Relaxed structures: Al0.1875Ga0.8125N/In0.1875Al0.5Ga0.3125N on Al0.1875Ga0.8125N(0001)

Each layer is strained to the substrate's lattice, and an alloy is one quasirandom cell.

Bulk In0.1875Al0.5Ga0.3125N, strained in its (0001) plane (8 Al, 5 Ga, 3 In and 16 N atoms), relaxed in r2SCAN+rVV10:
32
Lattice="6.334 0 0 -3.167 5.4854 0 0 0 10.4608" pbc="T T T"
N 1.591 0.919 0.674
N -0.007 3.641 0.74
N 3.172 3.631 0.723
N 4.739 0.917 0.886
Al 0.016 1.808 1.331
Al -1.598 4.579 1.278
Al 1.599 4.558 1.337
Al 3.15 1.826 1.367
N -1.708 4.617 3.143
N -0.008 1.706 3.189
N 1.703 4.627 3.231
N 3.184 1.845 3.271
Al 4.767 0.921 3.846
Ga 1.574 0.897 3.91
In -0.025 3.657 3.917
Al 3.187 3.666 3.855
N 3.314 3.645 5.743
N 4.8 1.044 5.756
N 1.549 0.883 5.894
N -0.122 3.599 6.017
Ga 3.175 1.85 6.445
Al 0.003 1.828 6.515
Al -1.597 4.567 6.551
In 1.625 4.584 6.556
N 0.08 1.868 8.404
N 3.069 1.893 8.402
N -1.603 4.567 8.482
N 1.58 4.471 8.652
Ga 1.58 0.924 9.141
In 4.733 0.961 9.241
Ga -0.023 3.632 9.196
Ga 3.173 3.635 9.217

A superlattice of the two layers (20 Al, 24 Ga, 4 In and 48 N atoms), relaxed in r2SCAN:
96
Lattice="6.334 0 0 -3.167 5.4854 0 0 0 31.1307" pbc="T T T"
N 4.754 0.943 0.584
N 3.169 3.613 0.563
N 1.583 0.941 0.661
N -0.001 3.611 0.806
Al 3.177 1.826 1.229
Al -0.008 1.797 1.279
Ga -1.611 4.565 1.3
Ga 1.61 4.575 1.281
N 3.173 1.864 3.15
N -0.002 1.802 3.167
N -1.627 4.545 3.248
N 1.631 4.547 3.237
Ga 1.592 0.915 3.832
Ga 4.746 0.912 3.839
Ga 0.003 3.638 3.824
Al 3.168 3.637 3.846
N 3.168 3.643 5.746
N 1.588 0.911 5.789
N 4.749 0.91 5.793
N 0.002 3.647 5.788
Ga 0.002 1.821 6.438
Ga 3.168 1.826 6.439
Ga -1.587 4.562 6.424
Ga 1.59 4.561 6.427
N 0.002 1.822 8.396
N 3.169 1.824 8.394
N -1.583 4.57 8.391
N 1.587 4.57 8.393
Ga 0.001 3.653 9.039
Ga 3.169 3.652 9.041
Ga 1.586 0.912 9.054
Ga 4.752 0.913 9.052
N 1.587 0.952 11.026
N 4.752 0.952 11.024
N 0.002 3.619 11.001
N 3.17 3.618 10.996
Al 0.002 1.828 11.616
Al 3.17 1.83 11.619
Ga -1.583 4.569 11.632
Ga 1.588 4.569 11.628
N 0.003 1.834 13.513
N 3.172 1.875 13.519
N -1.612 4.553 13.592
N 1.62 4.554 13.587
Ga 1.594 0.929 14.18
Ga 4.748 0.925 14.185
Al 3.168 3.649 14.191
Ga 0.007 3.655 14.211
N 1.596 0.93 16.138
N 4.746 0.925 16.145
N 3.166 3.652 16.094
N 0.009 3.662 16.187
Al 0.005 1.815 16.716
Al 3.17 1.84 16.737
Al -1.602 4.587 16.694
Al 1.612 4.587 16.728
N -0.026 1.711 18.582
N -1.709 4.619 18.56
N 1.707 4.65 18.629
N 3.197 1.854 18.657
Ga 1.571 0.91 19.294
Al 4.765 0.933 19.267
In -0.016 3.664 19.313
Al 3.185 3.674 19.258
N 4.796 1.049 21.179
N 3.304 3.649 21.156
N 1.544 0.892 21.298
N -0.124 3.605 21.424
Al 0 1.835 21.932
Ga 3.168 1.855 21.865
Al -1.601 4.572 21.956
In 1.62 4.588 21.982
N 0.078 1.873 23.83
N 3.064 1.895 23.832
N -1.607 4.572 23.903
N 1.574 4.475 24.084
Ga 1.575 0.926 24.577
Ga -0.03 3.635 24.63
Ga 3.17 3.639 24.647
In 4.731 0.967 24.674
N 1.586 0.916 26.587
N -0.014 3.639 26.648
N 3.17 3.63 26.623
N 4.736 0.916 26.782
Al 0.007 1.805 27.244
Al -1.605 4.574 27.198
Al 1.596 4.557 27.232
Al 3.151 1.826 27.271
N -0.021 1.698 29.111
N -1.715 4.605 29.08
N 1.701 4.623 29.121
N 3.191 1.843 29.181
Ga 1.576 0.902 29.816
Al 4.76 0.899 29.772
In -0.01 3.656 29.827
Al 3.163 3.66 29.779

A superlattice of the two layers (16 Al, 27 Ga, 5 In and 48 N atoms), relaxed in r2SCAN:
96
Lattice="6.334 0 0 -3.167 5.4854 0 0 0 31.1307" pbc="T T T"
N -0.014 1.801 0.559
N 3.169 1.867 0.602
N -1.644 4.543 0.586
N 1.616 4.543 0.802
Ga 1.578 0.904 1.228
Ga 4.743 0.925 1.291
Ga -0.033 3.631 1.252
Al 3.177 3.641 1.29
N 1.583 0.907 3.187
N 4.75 0.918 3.228
N -0.012 3.643 3.206
N 3.18 3.641 3.175
Ga -1.587 4.566 3.846
Ga 1.587 4.558 3.823
Ga 0.005 1.821 3.854
Ga 3.162 1.824 3.85
N 0.004 1.823 5.798
N 3.164 1.824 5.794
N -1.584 4.573 5.797
N 1.585 4.569 5.784
Ga 4.75 0.912 6.438
Ga 0.002 3.655 6.431
Ga 3.166 3.654 6.431
Ga 1.585 0.914 6.451
N 1.587 0.953 8.408
N 4.751 0.953 8.399
N 0.002 3.62 8.382
N 3.169 3.619 8.375
Al 0.001 1.829 8.988
Al 3.17 1.831 8.99
Ga -1.583 4.569 9.006
Ga 1.587 4.571 9.002
N 0.001 1.836 10.874
N 3.172 1.876 10.879
N 1.62 4.555 10.948
N -1.613 4.553 10.954
Ga 1.594 0.93 11.529
Ga 4.747 0.926 11.536
Al 3.167 3.65 11.541
Ga 0.007 3.656 11.565
N 3.164 3.651 13.429
N 1.598 0.933 13.471
N 4.744 0.925 13.481
N 0.01 3.665 13.523
Ga 0.006 1.815 14.116
Ga 3.17 1.842 14.145
Ga -1.603 4.588 14.093
Ga 1.612 4.587 14.134
N -0.028 1.708 16.041
N -1.714 4.621 16.016
N 3.195 1.854 16.125
N 1.708 4.652 16.096
Ga 1.571 0.91 16.74
Al 4.762 0.934 16.713
In -0.02 3.664 16.745
Al 3.184 3.673 16.704
N 4.797 1.05 18.612
N 3.309 3.649 18.589
N 1.545 0.891 18.729
N -0.125 3.604 18.851
Ga 3.169 1.855 19.288
Al 0.002 1.836 19.355
Al -1.599 4.573 19.384
In 1.62 4.586 19.395
N 0.081 1.873 21.242
N 3.066 1.896 21.241
N -1.604 4.571 21.316
N 1.578 4.475 21.491
Ga 1.578 0.926 21.977
Ga -0.025 3.636 22.031
Ga 3.173 3.64 22.049
In 4.732 0.965 22.073
N 1.592 0.917 23.967
N -0.007 3.64 24.034
N 3.174 3.631 24.014
N 4.74 0.916 24.178
Al 0.018 1.807 24.619
Al -1.597 4.578 24.57
Al 1.6 4.556 24.622
Al 3.15 1.825 24.653
N -1.705 4.613 26.437
N -0.004 1.702 26.474
N 3.184 1.841 26.55
N 1.705 4.622 26.513
Al 4.767 0.918 27.116
Al 3.188 3.658 27.135
Ga 1.578 0.898 27.196
In -0.019 3.651 27.201
N 4.799 1.04 29.015
N 3.312 3.63 29.02
N 1.555 0.885 29.185
N -0.113 3.59 29.306
Ga 3.193 1.839 29.744
Al -0.011 1.812 29.792
Al -1.599 4.559 29.811
In 1.633 4.592 29.825
